Relaxed structures: Im-3m Ta(110) on Fm-3m BaO(100)

6 cells of Ta(110) on 3 of BaO(100), with [1-1-1] along [001]; the film is strained by +2.5% and −3.3% in the plane and +0.4% along its normal. The learned potential PET-MAD placed the film on the substrate, for up to three pairs of terminations. DFT then relaxed up to 6 Å on each side of the interface, with the rest of the substrate held and the rest of the film rigid, and the same atoms of each slab alone.

The interface (Ba21O21Ta30), relaxed in r2SCAN+rVV10:
72
Lattice="3.9007 3.9007 0 -7.8013 3.9007 0 0 0 43.2" pbc="T T F"
Ba -3.901 3.9 7.342
Ba 0 3.9 7.342
Ba 3.9 3.9 7.342
O -1.955 1.942 7.48
O -5.856 5.843 7.48
O -1.955 5.843 7.48
O -0.007 0.004 10.013
O -3.908 3.905 10.013
O -0.007 3.905 10.013
Ba -1.947 1.954 10.072
Ba 1.953 1.954 10.072
Ba -1.947 5.855 10.072
Ba 0 0 12.852
O -1.95 1.95 12.852
O 1.95 1.95 12.852
Ba -3.901 3.901 12.852
Ba 0 3.901 12.852
O -1.95 5.851 12.852
O 0 0 15.61
Ba -1.95 1.95 15.61
Ba 1.95 1.95 15.61
O -3.901 3.901 15.61
O 0 3.901 15.61
Ba -1.95 5.851 15.61
Ba 0 0 18.368
O -1.95 1.95 18.368
O 1.95 1.95 18.368
Ba -3.901 3.901 18.368
Ba 0 3.901 18.368
O -1.95 5.851 18.368
Ba -1.894 1.993 21.08
O -3.917 3.873 21.091
O 0.02 3.923 21.092
Ba -5.849 5.848 21.104
Ba -2.003 5.803 21.08
O -3.899 7.798 21.126
Ba -4.115 3.663 23.778
Ba 0.223 4.123 23.778
Ba -3.897 7.794 23.846
O -1.624 2.254 24.11
O -2.268 5.532 24.11
O -5.846 5.843 24.084
Ta -1.508 2.437 26.096
Ta -2.384 5.347 26.096
Ta -5.846 5.842 26.094
Ta -4.384 3.401 26.745
Ta 0.494 4.382 26.745
Ta -3.896 7.793 26.756
Ta 0.307 2.246 28.737
Ta -4.198 5.535 28.738
Ta -2.885 2.884 28.857
Ta -6.14 3.584 28.871
Ta 2.249 4.197 28.872
Ta -1.006 4.896 28.857
Ta -1.295 2.59 31.193
Ta -4.546 3.24 31.193
Ta 0.655 4.541 31.193
Ta -2.596 5.191 31.193
Ta -5.846 5.841 31.193
Ta -3.896 7.791 31.193
Ta 0.33 2.268 33.562
Ta -2.921 2.918 33.562
Ta -6.171 3.568 33.562
Ta 2.28 4.218 33.562
Ta -0.97 4.868 33.562
Ta -4.221 5.518 33.562
Ta -1.297 2.593 35.775
Ta -4.548 3.243 35.775
Ta 0.653 4.543 35.775
Ta -2.598 5.193 35.775
Ta -5.848 5.843 35.775
Ta -3.898 7.794 35.775

The strained slab of Im-3m Ta(110) alone (Ta30), relaxed in r2SCAN+rVV10:
30
Lattice="3.9007 3.9007 0 -7.8013 3.9007 0 0 0 22.4" pbc="T T F"
Ta -1.295 2.587 6.612
Ta -4.545 3.237 6.612
Ta 0.656 4.537 6.611
Ta -2.595 5.187 6.612
Ta -5.845 5.837 6.612
Ta -3.895 7.788 6.612
Ta 0.33 2.261 8.85
Ta -2.92 2.912 8.85
Ta -6.171 3.562 8.85
Ta 2.28 4.212 8.85
Ta -0.97 4.862 8.85
Ta -4.221 5.512 8.85
Ta -1.295 2.585 11.201
Ta -4.546 3.235 11.201
Ta 0.655 4.536 11.201
Ta -2.595 5.186 11.201
Ta -5.846 5.836 11.201
Ta -3.896 7.786 11.201
Ta 0.33 2.263 13.569
Ta -2.92 2.913 13.569
Ta -6.171 3.563 13.569
Ta 2.281 4.213 13.569
Ta -0.97 4.863 13.569
Ta -4.221 5.513 13.569
Ta -1.297 2.588 15.782
Ta -4.548 3.238 15.782
Ta 0.653 4.538 15.782
Ta -2.597 5.188 15.782
Ta -5.848 5.838 15.782
Ta -3.898 7.789 15.782
